Relaxed structures: Cmcm Gd3NbO7(100) on Fm-3m ZrO2(110)

1 cell of Gd3NbO7(100) on 4 of ZrO2(110), with [001] along [1-10]; the film is strained by −3.6% and −4.3% in the plane and +4.8% along its normal. The learned potential PET-MAD placed the film on the substrate, for up to three pairs of terminations. DFT then relaxed up to 6 Å on each side of the interface, with the rest of the substrate held and the rest of the film rigid, and the same atoms of each slab alone.

The strained slab of Cmcm Gd3NbO7(100) alone (30 Gd, 10 Nb and 70 O atoms), relaxed in r2SCAN+rVV10:
110
Lattice="7.1852 0 0 0 10.1614 0 0 0 32" pbc="T T F"
Gd 5.244 2.779 6.484
O 0.028 3.618 6.539
Gd 1.859 7.172 6.486
O 7.073 6.351 6.578
O 3.266 3.625 6.788
O 3.847 6.335 6.784
Nb 7.156 4.964 7.893
O 5.334 1.344 7.993
O 1.792 8.601 7.998
O 5.353 4.234 8.144
Nb 3.562 4.983 8.053
O 1.765 5.718 8.147
O 1.802 1.131 8.411
O 5.341 8.805 8.418
Gd 7.159 10.056 8.603
Gd 3.568 10.047 8.689
O 0.303 3.702 9.449
O 6.837 6.192 9.52
O 3.407 3.744 9.753
O 3.723 6.208 9.75
Gd 5.47 2.756 9.972
Gd 1.658 7.191 9.979
Gd 1.78 2.328 10.251
Gd 5.363 7.61 10.258
O 6.886 1.136 10.527
O 0.246 8.815 10.526
O 3.962 1.132 10.652
O 3.171 8.815 10.659
Gd 3.562 4.969 11.733
O 1.777 0.673 12.062
O 1.773 3.589 12.123
O 5.37 3.585 12.065
O 1.768 6.362 12.07
O 5.336 6.361 12.139
O 5.356 9.286 12.061
Nb 3.565 10.056 12.095
Nb 7.159 10.06 12.095
Gd 7.155 4.982 12.411
O 0.323 8.739 13.428
O 6.815 1.202 13.455
O 3.744 1.154 13.68
O 3.388 8.799 13.671
Gd 1.701 2.242 13.892
Gd 5.434 7.719 13.89
Gd 5.295 2.632 14.191
Gd 1.839 7.321 14.188
O 0.155 3.723 14.406
O 6.979 6.235 14.407
O 3.221 3.672 14.633
O 3.914 6.305 14.656
Gd 3.564 10.053 15.658
O 1.773 1.239 15.989
O 5.356 1.342 15.992
O 5.359 4.208 15.987
Nb 3.563 4.98 15.968
Nb 7.155 4.979 16.005
O 1.766 5.749 15.989
O 1.764 8.614 15.984
O 5.366 8.716 15.988
Gd 7.156 10.064 16.312
O 0.323 3.658 17.323
O 6.815 6.283 17.349
O 3.388 3.718 17.565
O 3.744 6.235 17.574
Gd 5.434 2.638 17.784
Gd 1.701 7.323 17.786
Gd 1.839 2.24 18.082
Gd 5.295 7.713 18.085
O 6.979 1.154 18.302
O 0.155 8.803 18.3
O 3.221 8.752 18.527
O 3.914 1.224 18.551
Gd 3.564 4.972 19.552
O 1.766 0.669 19.884
O 1.764 3.533 19.879
O 5.366 3.635 19.883
O 1.773 6.32 19.884
O 5.356 6.423 19.887
O 5.359 9.289 19.881
Nb 3.563 10.06 19.862
Nb 7.155 10.06 19.899
Gd 7.156 4.983 20.206
O 6.754 1.142 21.316
O 0.373 8.816 21.315
O 3.834 1.151 21.439
O 3.292 8.807 21.432
Gd 1.769 2.343 21.721
Gd 5.364 7.617 21.723
Gd 5.246 2.752 21.953
Gd 1.882 7.206 21.953
O 0.116 3.732 22.163
O 7.016 6.225 22.155
O 3.25 3.718 22.451
O 3.881 6.254 22.468
Gd 3.563 10.057 23.315
Gd 7.156 10.063 23.268
O 1.741 1.097 23.492
O 5.389 8.864 23.492
O 5.36 4.24 23.754
O 1.767 5.717 23.754
O 5.384 1.354 23.934
Nb 7.158 4.976 23.858
O 1.739 8.603 23.933
Nb 3.566 4.984 24.037
O 0.241 3.623 25.13
O 6.878 6.344 25.115
Gd 5.458 2.793 25.399
O 3.521 3.616 25.375
O 3.603 6.344 25.377
Gd 1.66 7.163 25.397
